Relaxed point defects in C2B5N5 (Pmma)

Each is one defect in a periodic cell, named by the atoms that it adds and removes. Nearby atoms may have rearranged, and its site needn't be the most stable one. Unless it was free, the lattice is the bulk crystal's, which may come from another functional.

One interstitial B atom (B121C48N120, charge +1), loosely relaxed in r2SCAN+rVV10:
289
Lattice="-6.572 0 8.6348 -6.572 0 -8.6348 0 -22.4636 0" pbc="T T T"
B -6.405 -21.877 -8.333
B -8.172 -18.752 -6.517
C -8.143 -1.246 -6.474
C -5.039 -1.216 -6.492
C -8.045 -21.257 -6.409
B -4.92 -13.712 -6.434
B -4.931 -11.214 -6.435
B -4.942 -8.715 -6.435
B -4.961 -6.213 -6.436
B -4.986 -3.71 -6.426
N -8.14 -20.021 -5.779
N -8.201 -17.508 -5.793
N -8.216 -15 -5.793
N -8.215 -12.498 -5.793
N -8.219 -9.995 -5.795
N -8.237 -7.493 -5.795
N -8.254 -4.989 -5.795
N -8.221 -2.476 -5.795
C -8.127 -22.461 -5.707
C -4.87 -21.221 -5.083
C -4.993 -1.195 -5.092
N -4.836 -18.691 -4.986
N -4.889 -16.206 -4.992
N -4.92 -13.711 -4.994
N -4.929 -11.214 -4.995
N -4.939 -8.716 -4.996
N -4.958 -6.219 -4.997
N -4.981 -3.727 -4.995
C -4.937 -22.442 -4.378
B -8.21 -17.483 -4.351
B -8.215 -14.99 -4.353
B -8.216 -12.493 -4.354
B -8.221 -9.996 -4.355
B -8.235 -7.5 -4.356
B -8.247 -5.007 -4.358
B -8.195 -19.979 -4.326
B -4.847 -19.937 -4.285
B -4.873 -17.444 -4.267
B -4.911 -14.956 -4.274
B -4.927 -12.461 -4.274
B -4.935 -9.965 -4.276
B -4.947 -7.47 -4.277
B -4.963 -4.978 -4.277
B -8.231 -2.507 -4.345
B -4.969 -2.481 -4.295
C -8.197 -0.008 -4.255
N -8.217 -18.727 -3.632
N -8.215 -16.24 -3.634
N -8.216 -13.744 -3.635
N -8.218 -11.245 -3.635
N -8.227 -8.747 -3.636
N -8.241 -6.25 -3.638
N -8.245 -3.756 -3.643
C -8.199 -21.261 -3.544
C -8.216 -1.223 -3.548
C -4.916 -22.444 -2.935
N -4.873 -19.987 -2.84
N -4.893 -17.472 -2.832
N -4.919 -14.966 -2.835
N -4.93 -12.464 -2.835
N -4.936 -9.963 -2.836
N -4.946 -7.46 -2.838
N -4.951 -4.952 -2.84
N -4.938 -2.435 -2.848
C -4.886 -21.225 -2.184
B -8.212 -18.753 -2.198
B -8.211 -16.248 -2.194
B -8.213 -13.745 -2.195
B -8.217 -11.245 -2.196
B -8.226 -8.744 -2.197
B -8.236 -6.24 -2.199
B -8.235 -3.732 -2.208
C -11.472 -1.218 -2.188
C -4.92 -1.202 -2.186
C -8.21 -21.26 -2.132
B -4.889 -18.72 -2.106
B -11.516 -16.22 -2.117
B -4.912 -16.214 -2.113
B -11.507 -13.715 -2.119
B -4.928 -13.713 -2.116
B -11.506 -11.214 -2.118
B -4.934 -11.213 -2.117
B -11.515 -8.716 -2.119
B -4.941 -8.713 -2.118
B -11.526 -6.214 -2.122
B -4.948 -6.21 -2.12
B -11.506 -3.711 -2.116
B -4.94 -3.704 -2.115
C -8.218 -1.228 -2.14
N -8.212 -20.021 -1.471
N -1.594 -20.019 -1.474
N -8.209 -17.505 -1.474
N -1.652 -17.506 -1.477
N -8.211 -14.998 -1.476
N -1.653 -15 -1.476
N -8.214 -12.496 -1.476
N -1.646 -12.498 -1.477
N -8.22 -9.994 -1.478
N -1.65 -9.996 -1.479
N -8.231 -7.49 -1.479
N -1.666 -7.494 -1.479
N -8.238 -4.981 -1.482
N -1.673 -4.989 -1.481
N -8.226 -2.467 -1.478
N -1.627 -2.479 -1.482
C -8.214 -0.01 -1.39
C -1.551 -0.023 -1.429
C -4.88 -21.233 -0.775
C -11.402 -1.233 -0.788
C -4.902 -1.196 -0.776
C -11.647 -21.227 -0.745
N -11.506 -18.701 -0.671
N -4.901 -18.699 -0.674
N -11.499 -16.212 -0.677
N -4.922 -16.208 -0.675
N -11.504 -13.714 -0.679
N -4.931 -13.713 -0.677
N -11.506 -11.215 -0.679
N -4.934 -11.215 -0.677
N -11.517 -8.716 -0.679
N -4.941 -8.714 -0.679
N -11.534 -6.222 -0.681
N -4.948 -6.217 -0.681
N -11.516 -3.737 -0.679
N -4.936 -3.728 -0.682
C -4.891 -22.447 -0.068
C -11.468 -0.023 -0.082
B -8.2 -19.979 -0.022
B -4.894 -19.951 0.021
B -1.516 -19.96 -0.033
B -11.476 -19.933 0.041
B -8.196 -17.482 -0.035
B -4.916 -17.452 0.043
B -1.653 -17.479 -0.04
B -11.475 -17.447 0.048
B -11.495 -14.958 0.042
B -8.204 -14.99 -0.036
B -4.928 -14.959 0.044
B -1.653 -14.989 -0.037
B -11.503 -12.463 0.041
B -8.211 -12.493 -0.037
B -4.932 -12.463 0.043
B -1.645 -12.493 -0.038
B -11.51 -9.966 0.041
B -8.218 -9.995 -0.038
B -4.936 -9.965 0.04
B -1.649 -9.999 -0.039
B -11.526 -7.471 0.041
B -8.23 -7.498 -0.04
B -4.944 -7.467 0.039
B -1.667 -7.504 -0.039
B -11.537 -4.985 0.041
B -8.238 -5.006 -0.043
B -4.944 -4.974 0.038
B -1.684 -5.013 -0.042
B -11.489 -2.496 0.019
B -8.231 -2.508 -0.028
B -4.919 -2.479 0.018
B -1.628 -2.523 -0.025
C -1.242 -0.065 0.014
C -8.218 -0.012 0.062
N -8.194 -18.729 0.68
N -1.618 -18.728 0.679
N -8.196 -16.24 0.684
N -1.656 -16.24 0.683
N -8.206 -13.744 0.683
N -1.646 -13.744 0.683
N -8.213 -11.244 0.681
N -1.643 -11.246 0.683
N -1.656 -8.75 0.681
N -8.223 -8.745 0.68
N -1.68 -6.255 0.679
N -8.236 -6.248 0.678
N -8.243 -3.758 0.673
N -1.686 -3.768 0.677
C -8.214 -21.261 0.769
C -1.21 -21.216 0.782
C -1.527 -1.261 0.781
C -8.233 -1.226 0.767
C -11.645 -22.421 1.387
C -4.904 -22.448 1.386
N -11.373 -19.972 1.493
N -4.906 -19.993 1.471
N -11.43 -17.468 1.486
N -4.921 -17.478 1.482
N -11.484 -14.965 1.481
N -4.929 -14.97 1.484
N -11.5 -12.465 1.48
N -4.93 -12.467 1.482
N -11.508 -9.964 1.48
N -4.934 -9.964 1.48
N -11.524 -7.462 1.48
N -4.944 -7.459 1.479
N -11.544 -4.953 1.48
N -4.946 -4.952 1.477
N -11.567 -2.433 1.477
N -4.925 -2.438 1.469
C -4.914 -21.232 2.127
B -8.199 -18.756 2.115
B -8.198 -16.248 2.123
B -1.644 -16.248 2.122
B -8.206 -13.745 2.122
B -1.645 -13.746 2.122
B -8.213 -11.245 2.121
B -1.644 -11.246 2.122
B -8.224 -8.745 2.119
B -1.656 -8.746 2.121
B -8.239 -6.242 2.118
B -1.678 -6.245 2.119
B -8.248 -3.735 2.107
B -1.677 -3.74 2.113
C -4.917 -1.203 2.131
C -8.222 -21.261 2.179
C -11.442 -21.19 2.158
B -11.394 -18.705 2.219
B -4.923 -18.728 2.205
B -11.458 -16.209 2.204
B -4.929 -16.221 2.201
B -4.93 -13.716 2.201
B -4.931 -11.215 2.199
B -4.939 -8.713 2.197
B -4.947 -6.209 2.197
B -4.939 -3.703 2.201
C -8.244 -1.231 2.176
N -8.216 -20.022 2.842
N -8.201 -17.507 2.841
N -8.204 -14.998 2.841
N -8.21 -12.496 2.841
N -8.218 -9.994 2.839
N -8.232 -7.492 2.837
N -8.249 -4.983 2.835
N -8.255 -2.47 2.837
C -8.239 -0.014 2.922
C -4.941 -21.236 3.541
C -4.924 -1.195 3.542
N -4.942 -18.705 3.641
N -4.937 -16.216 3.642
N -4.931 -13.716 3.641
N -4.93 -11.215 3.639
N -4.938 -8.716 3.637
N -4.949 -6.219 3.636
N -4.945 -3.727 3.637
C -4.939 -22.446 4.247
B -8.226 -19.981 4.29
B -4.963 -19.958 4.332
B -8.213 -17.485 4.279
B -8.212 -14.99 4.281
B -8.214 -12.493 4.28
B -8.221 -9.997 4.279
B -8.234 -7.501 4.277
B -8.247 -5.008 4.274
B -8.256 -2.514 4.286
B -4.934 -2.479 4.331
B -4.95 -17.459 4.359
B -4.937 -14.963 4.359
B -4.931 -12.464 4.358
B -4.934 -9.966 4.357
B -4.945 -7.469 4.356
B -4.948 -4.976 4.354
C -8.241 -0.016 4.371
N -8.221 -18.732 4.996
N -8.215 -16.241 4.999
N -8.216 -13.744 5
N -8.218 -11.245 4.999
N -8.228 -8.747 4.997
N -8.242 -6.251 4.995
N -8.249 -3.762 4.989
C -8.234 -21.266 5.079
C -8.249 -1.23 5.074
C -4.96 -22.443 5.706
N -5.012 -20.003 5.792
N -4.962 -17.484 5.802
N -4.94 -14.972 5.799
N -4.933 -12.466 5.797
N -4.936 -9.965 5.796
N -4.949 -7.463 5.795
N -4.948 -4.955 5.794
N -4.92 -2.441 5.787
C -5.035 -21.236 6.431
B -8.214 -18.756 6.431
B -8.224 -16.248 6.438
B -8.22 -13.747 6.439
B -8.219 -11.246 6.439
B -8.229 -8.746 6.437
B -8.243 -6.244 6.435
B -8.235 -3.738 6.427
C -8.181 -21.269 6.485
B -4.976 -18.728 6.525
C -8.196 -1.237 6.481

One interstitial B atom (B121C48N120, charge +3), loosely relaxed in r2SCAN+rVV10:
289
Lattice="-6.572 0 8.6348 -6.572 0 -8.6348 0 -22.4636 0" pbc="T T T"
C -8.171 -21.241 -6.43
B -4.925 -18.722 -6.435
B -4.949 -16.225 -6.447
B -4.939 -13.728 -6.447
B -4.933 -11.232 -6.448
B -4.941 -8.737 -6.449
B -4.95 -6.241 -6.448
B -4.924 -3.744 -6.437
C -8.171 -1.223 -6.429
N -8.189 -20.006 -5.774
N -8.223 -17.492 -5.78
N -8.228 -14.984 -5.781
N -8.219 -12.483 -5.781
N -8.22 -9.982 -5.782
N -8.228 -7.481 -5.78
N -8.222 -4.973 -5.781
N -8.188 -2.458 -5.775
C -8.164 0 -5.687
C -4.88 -21.24 -5.096
C -4.879 -1.228 -5.097
N -4.933 -18.716 -5.006
N -4.947 -16.227 -5.009
N -4.938 -13.731 -5.008
N -4.932 -11.232 -5.009
N -4.939 -8.733 -5.01
N -4.948 -6.237 -5.01
N -4.931 -3.75 -5.007
C -4.872 -0.002 -4.389
B -8.201 -19.957 -4.329
B -4.925 -19.952 -4.299
B -8.225 -17.461 -4.343
B -4.945 -17.459 -4.286
B -8.229 -14.972 -4.342
B -4.944 -14.971 -4.288
B -8.221 -12.479 -4.342
B -4.935 -12.478 -4.29
B -8.221 -9.985 -4.342
B -4.936 -9.985 -4.29
B -8.229 -7.492 -4.341
B -4.945 -7.493 -4.29
B -8.224 -5.003 -4.344
B -4.945 -5.006 -4.286
B -8.199 -2.507 -4.33
B -4.923 -2.514 -4.299
C -8.167 -0.001 -4.241
N -8.218 -18.716 -3.624
N -8.233 -16.227 -3.621
N -8.226 -13.731 -3.622
N -8.219 -11.232 -3.622
N -8.225 -8.733 -3.622
N -8.231 -6.237 -3.621
N -8.215 -3.748 -3.625
C -8.182 -21.245 -3.538
C -8.181 -1.22 -3.538
C -4.895 -0.003 -2.952
N -4.927 -20.007 -2.853
N -4.947 -17.491 -2.85
N -4.944 -14.984 -2.85
N -4.935 -12.482 -2.851
N -4.936 -9.982 -2.851
N -4.945 -7.48 -2.851
N -4.945 -4.974 -2.85
N -4.925 -2.46 -2.854
C -11.424 -21.232 -2.221
C -4.909 -21.24 -2.2
B -8.235 -18.729 -2.194
B -8.235 -16.228 -2.183
B -8.224 -13.729 -2.183
B -8.219 -11.232 -2.183
B -8.224 -8.735 -2.183
B -8.233 -6.236 -2.183
B -8.232 -3.735 -2.195
C -11.422 -1.233 -2.218
C -4.908 -1.228 -2.198
C -8.198 -21.232 -2.138
B -11.491 -18.731 -2.134
B -4.937 -18.731 -2.124
B -4.947 -16.227 -2.131
B -11.514 -13.73 -2.13
B -4.939 -13.727 -2.131
B -11.508 -11.234 -2.129
B -4.934 -11.232 -2.131
B -11.515 -8.737 -2.131
B -4.94 -8.736 -2.131
B -4.946 -6.238 -2.131
B -11.488 -3.732 -2.134
B -4.935 -3.735 -2.122
C -8.196 -1.232 -2.138
N -8.256 -20.012 -1.459
N -8.247 -17.496 -1.462
N -1.645 -17.495 -1.462
N -8.229 -14.987 -1.463
N -1.657 -14.988 -1.465
N -8.219 -12.484 -1.463
N -1.65 -12.484 -1.466
N -8.219 -9.981 -1.464
N -1.651 -9.981 -1.466
N -8.228 -7.477 -1.463
N -1.658 -7.476 -1.464
N -8.244 -4.968 -1.463
N -1.646 -4.968 -1.462
N -8.253 -2.453 -1.46
N -1.608 -20.009 -1.446
N -1.608 -2.455 -1.447
C -8.162 0 -1.408
C -1.585 0 -1.357
C -11.374 -21.232 -0.812
C -4.913 -21.247 -0.791
C -11.372 -1.23 -0.809
C -4.911 -1.219 -0.789
N -11.491 -18.721 -0.692
N -4.94 -18.717 -0.691
N -11.525 -16.23 -0.691
N -4.949 -16.225 -0.692
N -11.514 -13.734 -0.691
N -4.939 -13.73 -0.692
N -11.507 -11.234 -0.69
N -4.932 -11.232 -0.692
N -11.516 -8.734 -0.692
N -4.94 -8.734 -0.692
N -11.524 -6.235 -0.692
N -4.948 -6.239 -0.693
N -4.936 -3.75 -0.69
N -11.489 -3.745 -0.692
C -11.29 0.002 -0.129
C -4.905 -0.001 -0.086
B -11.437 -19.95 0.005
B -8.354 -19.954 -0.02
B -4.922 -19.961 0.005
B -1.615 -19.962 0.005
B -11.517 -17.461 0.029
B -8.251 -17.465 -0.027
B -4.945 -17.462 0.025
B -1.649 -17.464 -0.022
B -11.521 -14.973 0.029
B -8.225 -14.975 -0.025
B -4.943 -14.971 0.028
B -1.656 -14.974 -0.025
B -11.509 -12.481 0.029
B -8.217 -12.48 -0.025
B -4.934 -12.479 0.028
B -1.649 -12.48 -0.027
B -11.51 -9.987 0.028
B -8.217 -9.984 -0.025
B -4.934 -9.985 0.028
B -1.65 -9.986 -0.026
B -11.521 -7.493 0.027
B -8.224 -7.49 -0.025
B -4.943 -7.493 0.028
B -1.658 -7.491 -0.024
B -11.516 -5.005 0.028
B -8.248 -5 -0.028
B -4.942 -5.004 0.028
B -1.65 -5 -0.022
B -11.435 -2.514 0.005
B -8.35 -2.511 -0.021
B -4.919 -2.505 0.005
B -1.615 -2.501 0.004
C -8.178 -0.002 0.023
C -1.583 0 0.095
N -8.297 -18.729 0.691
N -1.633 -18.715 0.697
N -8.232 -16.235 0.696
N -1.657 -16.228 0.696
N -8.218 -13.734 0.695
N -1.652 -13.731 0.693
N -8.214 -11.232 0.694
N -1.646 -11.233 0.694
N -8.219 -8.73 0.695
N -1.653 -8.734 0.694
N -8.23 -6.23 0.695
N -1.659 -6.237 0.696
N -8.293 -3.735 0.691
N -1.634 -3.748 0.696
B -9.723 -0.001 0.677
C -8.456 -21.267 0.792
C -1.589 -21.248 0.795
C -8.454 -1.2 0.793
C -1.589 -1.216 0.796
C -11.171 0 1.395
C -4.902 -0.002 1.368
N -11.434 -20.007 1.467
N -4.926 -20.008 1.456
N -11.517 -17.493 1.467
N -4.948 -17.492 1.463
N -11.518 -14.985 1.468
N -4.944 -14.985 1.467
N -11.506 -12.483 1.468
N -4.931 -12.483 1.467
N -11.507 -9.982 1.467
N -4.932 -9.982 1.467
N -11.52 -7.48 1.466
N -4.943 -7.481 1.467
N -11.516 -4.974 1.466
N -4.944 -4.973 1.466
N -11.432 -2.458 1.467
N -4.923 -2.457 1.456
C -11.396 -21.206 2.148
C -4.903 -21.242 2.111
B -8.265 -18.737 2.126
B -1.637 -18.733 2.13
B -8.234 -16.234 2.134
B -1.657 -16.228 2.135
B -8.22 -13.732 2.133
B -1.652 -13.729 2.133
B -8.214 -11.231 2.133
B -1.646 -11.233 2.133
B -8.22 -8.732 2.134
B -1.653 -8.736 2.133
B -8.232 -6.231 2.133
B -1.658 -6.237 2.135
B -8.262 -3.73 2.126
B -1.637 -3.731 2.129
C -11.392 -1.26 2.147
C -4.901 -1.224 2.114
C -8.251 -21.247 2.249
B -4.934 -18.734 2.185
B -4.947 -16.229 2.184
B -4.937 -13.729 2.187
B -4.93 -11.233 2.187
B -4.937 -8.737 2.187
B -4.944 -6.238 2.185
B -4.93 -3.731 2.187
C -8.249 -1.218 2.249
N -8.243 -20.031 2.865
N -8.242 -17.508 2.852
N -8.227 -14.992 2.852
N -8.216 -12.485 2.851
N -8.216 -9.979 2.852
N -8.227 -7.472 2.853
N -8.24 -4.958 2.853
N -8.241 -2.435 2.863
C -8.184 0 2.985
C -4.889 -21.248 3.523
C -4.886 -1.216 3.525
N -4.937 -18.718 3.622
N -4.95 -16.228 3.624
N -4.938 -13.731 3.626
N -4.93 -11.233 3.626
N -4.938 -8.735 3.626
N -4.948 -6.238 3.625
N -4.932 -3.749 3.623
C -4.874 0.001 4.226
B -8.197 -19.971 4.339
B -4.905 -19.961 4.314
B -8.228 -17.47 4.297
B -4.944 -17.464 4.34
B -8.228 -14.977 4.292
B -4.945 -14.973 4.345
B -8.219 -12.481 4.291
B -4.934 -12.479 4.346
B -8.22 -9.984 4.292
B -4.935 -9.986 4.346
B -8.228 -7.488 4.293
B -4.944 -7.493 4.344
B -8.226 -4.994 4.298
B -4.94 -5.002 4.342
B -8.194 -2.493 4.337
B -4.902 -2.505 4.313
C -8.148 -0.001 4.435
N -8.209 -18.724 5.015
N -8.229 -16.234 5.011
N -8.225 -13.734 5.01
N -8.219 -11.233 5.01
N -8.225 -8.73 5.011
N -8.229 -6.23 5.011
N -8.207 -3.739 5.015
C -8.158 -21.25 5.126
C -8.157 -1.215 5.126
C -4.858 -0.002 5.679
N -4.893 -20.004 5.768
N -4.943 -17.493 5.781
N -4.947 -14.987 5.784
N -4.936 -12.485 5.785
N -4.937 -9.983 5.786
N -4.947 -7.479 5.784
N -4.94 -4.971 5.783
N -4.89 -2.459 5.767
B -8.225 -13.731 6.45
B -8.221 -11.232 6.449
C -8.163 -21.243 6.539
B -8.203 -18.739 6.455
B -8.227 -16.232 6.453
B -4.949 -16.229 6.503
B -8.227 -8.733 6.451
B -8.227 -6.232 6.454
B -4.948 -6.237 6.502
B -8.202 -3.725 6.455
C -8.163 -1.221 6.539

One interstitial B atom (B121C48N120, charge -1), loosely relaxed in r2SCAN+rVV10:
289
Lattice="-6.572 0 8.6348 -6.572 0 -8.6348 0 -22.4636 0" pbc="T T T"
C -8.14 -1.235 -6.558
C -8.065 -21.259 -6.491
B -4.853 -18.739 -6.365
B -4.899 -16.227 -6.378
B -4.926 -13.721 -6.383
B -4.945 -11.219 -6.384
B -4.953 -8.716 -6.381
B -4.939 -6.211 -6.376
B -4.894 -3.699 -6.362
N -8.182 -17.505 -5.854
N -8.227 -4.985 -5.857
N -8.188 -2.47 -5.865
C -8.117 -22.459 -5.773
N -8.128 -20.02 -5.846
N -8.208 -14.996 -5.848
N -8.223 -12.494 -5.846
N -8.235 -9.993 -5.847
N -8.239 -7.491 -5.85
C -4.817 -21.24 -4.997
C -4.837 -1.2 -4.992
N -4.865 -18.706 -4.928
N -4.906 -16.214 -4.939
N -4.927 -13.717 -4.943
N -4.943 -11.218 -4.944
N -4.953 -8.72 -4.941
N -4.942 -6.224 -4.936
N -4.901 -3.735 -4.923
B -8.17 -19.981 -4.394
B -8.19 -17.486 -4.412
B -8.207 -14.992 -4.408
B -8.222 -12.492 -4.406
B -8.234 -9.992 -4.407
B -8.236 -7.492 -4.41
B -8.224 -4.996 -4.42
B -8.197 -2.498 -4.416
C -4.845 -22.451 -4.284
C -8.174 -0.006 -4.333
B -4.859 -19.959 -4.216
B -4.896 -17.465 -4.217
B -4.919 -14.968 -4.223
B -4.935 -12.468 -4.225
B -4.948 -9.968 -4.224
B -4.95 -7.468 -4.22
B -4.927 -4.974 -4.212
B -4.883 -2.482 -4.213
N -8.192 -18.724 -3.695
N -8.201 -16.238 -3.691
N -8.214 -13.741 -3.688
N -8.228 -11.242 -3.687
N -8.237 -8.743 -3.69
N -8.231 -6.245 -3.695
N -8.214 -3.753 -3.707
C -8.181 -21.259 -3.614
C -8.195 -1.219 -3.617
C -4.887 -22.453 -2.843
N -4.897 -19.994 -2.77
N -4.914 -17.48 -2.777
N -4.925 -14.972 -2.783
N -4.935 -12.469 -2.785
N -4.948 -9.968 -2.784
N -4.951 -7.465 -2.78
N -4.934 -4.956 -2.772
N -4.907 -2.443 -2.766
B -8.198 -18.758 -2.262
B -8.2 -16.249 -2.251
B -8.233 -8.738 -2.25
B -8.227 -6.232 -2.256
B -8.217 -3.721 -2.271
C -8.207 -21.26 -2.205
C -1.745 -21.261 -2.239
B -8.211 -13.745 -2.248
B -8.225 -11.241 -2.248
C -8.213 -1.222 -2.214
C -1.725 -1.226 -2.236
C -4.894 -21.237 -2.104
B -11.486 -16.227 -2.062
B -4.924 -16.227 -2.063
B -11.495 -13.722 -2.066
B -4.931 -13.721 -2.066
B -11.512 -11.219 -2.067
B -4.943 -11.218 -2.067
B -11.52 -8.717 -2.065
B -4.952 -8.715 -2.064
B -11.51 -6.213 -2.06
B -4.946 -6.209 -2.059
C -11.548 -1.214 -2.073
C -4.898 -1.203 -2.097
B -11.52 -18.735 -2.05
B -4.912 -18.735 -2.047
B -11.496 -3.705 -2.046
B -4.923 -3.701 -2.042
N -8.208 -20.018 -1.536
N -1.706 -20.014 -1.546
N -8.197 -17.501 -1.535
N -1.663 -17.5 -1.538
N -8.203 -14.995 -1.53
N -1.642 -14.994 -1.531
N -8.216 -12.493 -1.529
N -1.645 -12.492 -1.529
N -8.229 -9.991 -1.53
N -1.657 -9.991 -1.53
N -8.231 -7.487 -1.534
N -1.663 -7.49 -1.533
N -8.22 -4.978 -1.543
N -1.667 -4.984 -1.541
N -8.214 -2.463 -1.544
N -1.69 -2.473 -1.55
C -8.219 -0.007 -1.459
C -1.734 -0.011 -1.515
C -11.81 -21.199 -0.702
C -4.893 -21.238 -0.697
C -11.539 -1.223 -0.696
C -4.895 -1.197 -0.692
N -11.486 -18.698 -0.613
N -4.922 -18.703 -0.613
N -11.472 -16.212 -0.623
N -4.929 -16.213 -0.623
N -11.496 -13.717 -0.627
N -4.933 -13.717 -0.627
N -11.516 -11.22 -0.627
N -4.945 -11.218 -0.627
N -11.525 -8.722 -0.625
N -4.956 -8.719 -0.624
N -11.508 -6.227 -0.62
N -4.951 -6.222 -0.619
N -11.472 -3.742 -0.611
N -4.928 -3.733 -0.607
B -8.206 -19.981 -0.088
B -1.587 -19.968 -0.1
B -8.193 -17.484 -0.097
B -1.649 -17.481 -0.101
B -8.201 -14.991 -0.09
B -1.642 -14.989 -0.092
B -8.216 -12.491 -0.089
B -1.646 -12.492 -0.09
B -8.229 -9.991 -0.09
B -1.657 -9.993 -0.09
B -8.23 -7.491 -0.095
B -1.664 -7.495 -0.094
B -8.219 -4.996 -0.104
B -1.669 -5.002 -0.102
B -8.218 -2.499 -0.095
B -1.652 -2.51 -0.095
C -1.401 -0.038 -0.097
C -4.885 -22.448 0.019
B -13.131 -21.837 0.001
C -8.227 -0.009 -0.014
B -4.906 -19.96 0.091
B -11.531 -19.946 0.101
B -11.463 -17.458 0.104
B -4.924 -17.462 0.099
B -11.484 -14.966 0.095
B -4.93 -14.967 0.094
B -11.508 -12.469 0.092
B -4.939 -12.468 0.092
B -11.523 -9.969 0.093
B -4.951 -9.968 0.093
B -11.52 -7.471 0.097
B -4.955 -7.468 0.097
B -11.489 -4.98 0.106
B -4.94 -4.974 0.106
B -11.47 -2.489 0.097
B -4.909 -2.478 0.098
C -11.712 -0.017 0.1
N -8.193 -18.724 0.616
N -1.624 -18.721 0.616
N -8.194 -16.236 0.627
N -1.64 -16.235 0.626
N -8.208 -13.74 0.629
N -1.642 -13.74 0.629
N -8.224 -11.241 0.629
N -1.652 -11.243 0.63
N -8.233 -8.742 0.627
N -1.662 -8.746 0.628
N -1.667 -6.25 0.623
N -8.225 -6.245 0.621
N -8.214 -3.755 0.609
N -1.667 -3.763 0.613
C -8.219 -21.26 0.698
C -1.319 -21.22 0.703
C -8.221 -1.221 0.698
C -1.572 -1.244 0.7
C -11.378 -22.455 1.518
C -4.892 -22.451 1.464
N -11.411 -19.992 1.547
N -4.901 -19.994 1.539
N -11.451 -17.478 1.542
N -4.916 -17.478 1.537
N -11.485 -14.971 1.535
N -4.926 -14.972 1.533
N -11.509 -12.47 1.532
N -4.938 -12.47 1.531
N -11.525 -9.969 1.533
N -4.952 -9.968 1.532
N -11.523 -7.467 1.536
N -4.955 -7.465 1.536
N -11.491 -4.961 1.544
N -4.94 -4.956 1.545
N -4.912 -2.442 1.546
N -11.432 -2.449 1.553
B -8.204 -18.759 2.05
B -8.219 -3.725 2.044
B -1.645 -3.727 2.048
C -8.218 -21.258 2.104
B -1.589 -18.758 2.052
B -8.201 -16.25 2.066
B -1.629 -16.25 2.065
B -8.212 -13.744 2.069
B -1.643 -13.745 2.069
B -8.227 -11.241 2.069
B -1.655 -11.243 2.07
B -8.235 -8.737 2.066
B -1.665 -8.74 2.068
B -8.229 -6.232 2.061
B -1.664 -6.236 2.063
C -8.218 -1.224 2.103
C -11.369 -21.24 2.239
C -4.901 -21.238 2.205
C -11.388 -1.206 2.242
C -4.903 -1.203 2.218
B -4.91 -18.734 2.265
B -4.92 -16.227 2.254
B -4.93 -13.721 2.251
B -4.944 -11.218 2.25
B -4.953 -8.715 2.253
B -4.947 -6.209 2.258
B -4.925 -3.699 2.274
N -8.216 -20.016 2.773
N -8.205 -17.503 2.78
N -8.207 -14.994 2.786
N -8.221 -12.492 2.788
N -8.235 -9.99 2.787
N -8.236 -7.488 2.783
N -8.225 -4.98 2.775
N -8.219 -2.467 2.769
C -8.225 -0.008 2.847
C -4.924 -21.237 3.614
C -4.918 -1.195 3.622
N -4.912 -18.702 3.698
N -4.915 -16.214 3.694
N -4.926 -13.718 3.691
N -4.941 -11.219 3.69
N -4.951 -8.721 3.692
N -4.944 -6.224 3.697
N -4.926 -3.731 3.71
B -8.252 -19.981 4.219
B -8.222 -17.486 4.219
B -8.213 -14.99 4.226
B -8.221 -12.491 4.227
B -8.234 -9.991 4.227
B -8.236 -7.492 4.223
B -8.232 -4.996 4.215
B -8.241 -2.503 4.216
C -4.934 -22.445 4.337
C -8.265 -0.012 4.287
B -4.935 -19.96 4.396
B -4.919 -17.464 4.414
B -4.92 -14.968 4.411
B -4.932 -12.469 4.409
B -4.946 -9.969 4.41
B -4.947 -7.469 4.413
B -4.935 -4.975 4.422
B -4.928 -2.476 4.418
N -8.249 -18.727 4.93
N -8.218 -16.236 4.941
N -8.216 -13.739 4.946
N -8.227 -11.242 4.947
N -8.237 -8.743 4.944
N -8.235 -6.247 4.938
N -8.239 -3.756 4.926
C -8.292 -21.263 4.998
C -8.275 -1.222 4.998
C -4.995 -22.438 5.778
N -4.981 -19.997 5.848
N -4.931 -12.47 5.848
N -4.946 -9.97 5.849
N -4.925 -17.482 5.856
N -4.916 -14.973 5.851
N -4.946 -7.468 5.853
N -4.931 -4.962 5.859
N -4.937 -2.448 5.866
B -8.261 -18.761 6.368
B -8.222 -16.25 6.381
B -8.215 -13.744 6.386
B -8.224 -11.241 6.387
B -8.234 -8.739 6.384
B -8.236 -6.234 6.379
B -8.246 -3.723 6.365
C -5.052 -21.236 6.492
